Relaxed structures: P3121 Te(10-10) on P4/nmm LaCuOSe(100)

4 cells of Te(10-10) on 3 of LaCuOSe(100), with [1-210] along [001]; the film is strained by +1.9% and −2.1% in the plane and −0.5% along its normal. The learned potential PET-MAD placed the film on the substrate, for up to three pairs of terminations. DFT then relaxed up to 6 Å on each side of the interface, with the rest of the substrate held and the rest of the film rigid, and the same atoms of each slab alone.

The interface (Cu27La27O27Se27Te72), relaxed in r2SCAN+rVV10:
180
Lattice="0 8.7482 0 -12.1277 0 0 0 0 53.76" pbc="T T F"
Se -10.101 7.376 6.842
Se -6.059 7.376 6.842
Se -2.016 7.376 6.842
O -12.126 3.959 6.906
O -8.083 3.959 6.906
O -4.041 3.959 6.906
La -10.105 2.94 7.085
La -6.062 2.94 7.085
La -2.02 2.94 7.085
Cu -12.121 8.452 7.435
Cu -8.078 8.452 7.435
Cu -4.035 8.452 7.435
La -8.084 5.516 8.772
La -4.042 5.516 8.772
La 0.001 5.516 8.772
O -10.106 4.322 8.871
O -6.063 4.322 8.871
O -2.021 4.322 8.871
Cu -10.1 8.581 9.029
Cu -6.057 8.581 9.029
Cu -2.015 8.581 9.029
Se -12.123 1.455 9.079
Se -8.08 1.455 9.079
Se -4.037 1.455 9.079
O -8.084 4.395 10.921
O -4.042 4.395 10.921
O 0.001 4.395 10.921
La -10.106 3.161 11
La -6.063 3.161 11
La -2.021 3.161 11
Se -10.103 7.193 11.004
Se -6.061 7.193 11.004
Se -2.018 7.193 11.004
Cu -12.123 8.653 11.023
Cu -8.08 8.653 11.023
Cu -4.038 8.653 11.023
Cu -10.106 0 12.984
Cu -6.064 0 12.984
Cu -2.021 0 12.984
Se -8.085 1.47 12.984
Se -4.043 1.47 12.984
Se 0 1.47 12.984
O -10.106 4.374 12.984
O -6.064 4.374 12.984
O -2.021 4.374 12.984
La -8.085 5.61 12.984
La -4.043 5.61 12.984
La 0 5.61 12.984
Cu -8.085 0 15.006
Cu -4.043 0 15.006
Cu 0 0 15.006
La -10.106 3.139 15.006
La -6.064 3.139 15.006
La -2.021 3.139 15.006
O -8.085 4.374 15.006
O -4.043 4.374 15.006
O 0 4.374 15.006
Se -10.106 7.278 15.006
Se -6.064 7.278 15.006
Se -2.021 7.278 15.006
Cu -10.106 0 17.027
Cu -6.064 0 17.027
Cu -2.021 0 17.027
Se -8.085 1.47 17.027
Se -4.043 1.47 17.027
Se 0 1.47 17.027
O -10.106 4.374 17.027
O -6.064 4.374 17.027
O -2.021 4.374 17.027
La -8.085 5.61 17.027
La -4.043 5.61 17.027
La 0 5.61 17.027
La -10.106 3.161 19.044
La -6.069 3.154 19.04
La -2.009 3.152 19.04
Se -6.057 7.245 18.997
Se -2.025 7.24 18.991
Se -10.103 7.255 19.03
Cu -8.081 8.719 19.046
Cu -0.002 8.713 19.037
O -12.118 4.402 19.077
O -8.09 4.4 19.075
O -4.039 4.381 19.062
Cu -4.042 8.733 19.08
Cu -1.964 8.67 20.942
Se -8.075 1.513 21.004
Se -0.001 1.494 21.012
Se -4.036 1.568 21
Cu -10.112 8.621 21.035
Cu -6.122 8.645 20.97
O -10.103 4.348 21.123
O -6.074 4.353 21.106
O -1.996 4.35 21.108
La -4.035 5.547 21.159
La -12.112 5.571 21.192
La -8.092 5.568 21.193
Cu -4.049 8.483 22.468
Cu -8.055 8.595 22.765
Cu -0.058 8.643 22.892
La -10.099 3.025 23.026
La -2.017 3.097 23.038
Se -6.016 7.319 23.041
Se -2.062 7.325 22.994
La -6.046 3.135 23.051
O -12.082 4.098 23.08
O -8.114 4.12 23.084
O -4.03 4.139 23.089
Se -10.113 7.527 23.201
Te -7.188 0.634 25.304
Te -0.816 0.574 25.396
Te -0.899 5.297 25.68
Te -6.968 5.09 25.821
Te -2.994 2.388 26.436
Te -9.035 2.495 26.481
Te -9.112 6.758 26.715
Te -3.018 6.803 26.703
Te -5.038 0.709 27.356
Te -11.005 0.689 27.476
Te -11.096 5.006 27.757
Te -4.963 5.029 27.781
Te -7.045 7.242 29.423
Te -0.993 7.235 29.429
Te -7.031 2.85 29.453
Te -0.978 2.846 29.455
Te -9.077 0.223 30.459
Te -3.013 0.223 30.459
Te -9.077 4.597 30.459
Te -3.013 4.597 30.459
Te -11.094 2.864 31.47
Te -5.03 2.864 31.47
Te -11.094 7.238 31.47
Te -5.03 7.238 31.47
Te -7.048 0.672 33.287
Te -0.984 0.672 33.287
Te -7.048 5.046 33.287
Te -0.984 5.046 33.287
Te -9.077 2.41 34.306
Te -3.013 2.41 34.306
Te -9.077 6.784 34.306
Te -3.013 6.784 34.306
Te -11.094 0.677 35.317
Te -5.03 0.677 35.317
Te -11.094 5.051 35.317
Te -5.03 5.051 35.317
Te -7.048 2.859 37.134
Te -0.984 2.859 37.134
Te -7.048 7.233 37.134
Te -0.984 7.233 37.134
Te -9.077 0.223 38.154
Te -3.013 0.223 38.154
Te -9.077 4.597 38.154
Te -3.013 4.597 38.154
Te -11.094 2.864 39.165
Te -5.03 2.864 39.165
Te -11.094 7.238 39.165
Te -5.03 7.238 39.165
Te -7.048 0.672 40.982
Te -0.984 0.672 40.982
Te -7.048 5.046 40.982
Te -0.984 5.046 40.982
Te -9.077 2.41 42.001
Te -3.013 2.41 42.001
Te -9.077 6.784 42.001
Te -3.013 6.784 42.001
Te -11.122 0.684 43.002
Te -5.058 0.684 43.002
Te -11.122 5.059 43.002
Te -5.058 5.059 43.002
Te -7.17 2.879 44.894
Te -1.106 2.879 44.894
Te -7.17 7.253 44.894
Te -1.106 7.253 44.894
Te -9.19 0.234 45.995
Te -3.126 0.234 45.995
Te -9.19 4.608 45.995
Te -3.126 4.608 45.995
Te -11.233 2.932 46.892
Te -5.169 2.932 46.892
Te -11.233 7.306 46.892
Te -5.169 7.306 46.892

The strained slab of P3121 Te(10-10) alone (Te72), relaxed in r2SCAN+rVV10:
72
Lattice="0 8.7482 0 -12.1277 0 0 0 0 34.56" pbc="T T F"
Te -6.938 0.765 6.66
Te -0.874 0.765 6.659
Te -6.937 5.138 6.659
Te -0.874 5.139 6.659
Te -8.979 2.458 7.591
Te -2.914 2.458 7.59
Te -8.978 6.831 7.591
Te -2.914 6.831 7.591
Te -11.006 0.71 8.634
Te -4.942 0.71 8.634
Te -11.006 5.083 8.634
Te -4.942 5.083 8.634
Te -7.031 2.889 10.505
Te -0.967 2.889 10.505
Te -7.031 7.264 10.505
Te -0.967 7.264 10.506
Te -9.072 0.242 11.518
Te -3.008 0.242 11.518
Te -9.072 4.616 11.518
Te -3.008 4.616 11.518
Te -11.089 2.883 12.529
Te -5.025 2.883 12.529
Te -11.089 7.257 12.529
Te -5.025 7.257 12.529
Te -7.044 0.69 14.346
Te -0.98 0.69 14.346
Te -7.044 5.064 14.346
Te -0.98 5.064 14.346
Te -9.072 2.429 15.365
Te -3.008 2.429 15.365
Te -9.072 6.803 15.365
Te -3.008 6.803 15.365
Te -11.089 0.696 16.376
Te -5.025 0.696 16.376
Te -11.089 5.07 16.376
Te -5.025 5.07 16.376
Te -7.044 2.877 18.194
Te -0.98 2.877 18.194
Te -7.044 7.251 18.194
Te -0.98 7.251 18.194
Te -9.072 0.242 19.213
Te -3.008 0.242 19.213
Te -9.072 4.616 19.213
Te -3.008 4.616 19.213
Te -11.089 2.883 20.224
Te -5.025 2.883 20.224
Te -11.089 7.257 20.224
Te -5.025 7.257 20.224
Te -7.044 0.69 22.041
Te -0.98 0.69 22.041
Te -7.044 5.064 22.041
Te -0.98 5.064 22.041
Te -9.072 2.429 23.06
Te -3.008 2.429 23.06
Te -9.072 6.803 23.06
Te -3.008 6.803 23.06
Te -11.117 0.703 24.061
Te -5.053 0.703 24.061
Te -11.117 5.077 24.061
Te -5.053 5.077 24.061
Te -7.165 2.897 25.953
Te -1.101 2.897 25.953
Te -7.165 7.272 25.953
Te -1.101 7.272 25.953
Te -9.185 0.253 27.054
Te -3.121 0.253 27.054
Te -9.185 4.627 27.054
Te -3.121 4.627 27.054
Te -11.229 2.95 27.95
Te -5.165 2.95 27.95
Te -11.229 7.325 27.95
Te -5.165 7.325 27.95
